Crystal record: BeZn3TeS3 (R3m)

BeZn3TeS3 was built from BeHg3Te4 (P-43m; itself a constructed crystal) by replacing 75% of the Te by S in an ordered pattern, then replacing Hg by Zn.

HSE06: hybrid DFT (our DFT code), gave the structure
G0W0@r2SCAN: many-body GW (VASP), at the HSE06 geometry
r2SCAN: meta-GGA DFT (our DFT code), relaxed for itself

Computing times, on virtual CPUs of a shared AMD EPYC server
Method | k-points | One run
HSE06 (our DFT code) | 5×5×5 | 97 s on 2 CPUs
r2SCAN (our DFT code) | 5×5×5 | 34 s on 1 CPU
r2SCAN+D4 (VASP) | 5×5×5 | not given
HSE12 (our DFT code) | 3×3×3 | 54 s on 1 CPU
G0W0@r2SCAN (VASP) | 3×3×3 | not given
evGW0@r2SCAN (VASP) | 2×2×2 | not given
One run is the wall time to compute the 8-atom cell from scratch, at fixed geometry with those k-points, plus any analysis of its bands, orbitals and charges, which differs between methods. Semilocal runs correct the energies, forces and stresses of HSE12 (our DFT code) for a coarse k-mesh, and a single run's time leaves them out.

The G0W0@r2SCAN gap is rough, as its basis and k-mesh aren't fully converged. Spin-orbit coupling is left out of the properties listed below, though the crystal holds Te. The formation energy's elemental references include the S8 molecule.

Trigonal, R3m (No. 160, hexagonal axes), with a = 7.709 Å, c = 9.545 Å
Be 3a (0, 0, 0.017)
S 9b (0.1560, 0.3119, 0.080)
Te 3a (0, 0, 0.765)
Zn 9b (0.1574, 0.3149, 0.326)

Be has 3 S at 2.17 and 1 Te at 2.41 Å; Zn has 3 S at 2.35 to 2.39 and 1 Te at 2.55 Å.

Property | Method and value
Band gap (eV) | HSE06 gives 2.50, G0W0@r2SCAN gives 2.79, r2SCAN gives 1.98
Formation energy (eV/atom) | HSE06 gives −0.838, r2SCAN gives −0.850
Volume per atom (Å³) | HSE06 gives 20.47, r2SCAN gives 20.24
Harmonic-mean electron mass (m_e) | r2SCAN gives 0.270
Harmonic-mean hole mass (m_e) | r2SCAN gives 0.42

In HSE06 the gap is direct. The self-consistent evGW0@r2SCAN in the program VASP gives a band gap of 2.83 eV. GAM in the program VASP disagrees on the formation energy, giving −0.440 eV/atom.

At 0 K, HSE06 finds no imaginary vibration at the zone centre.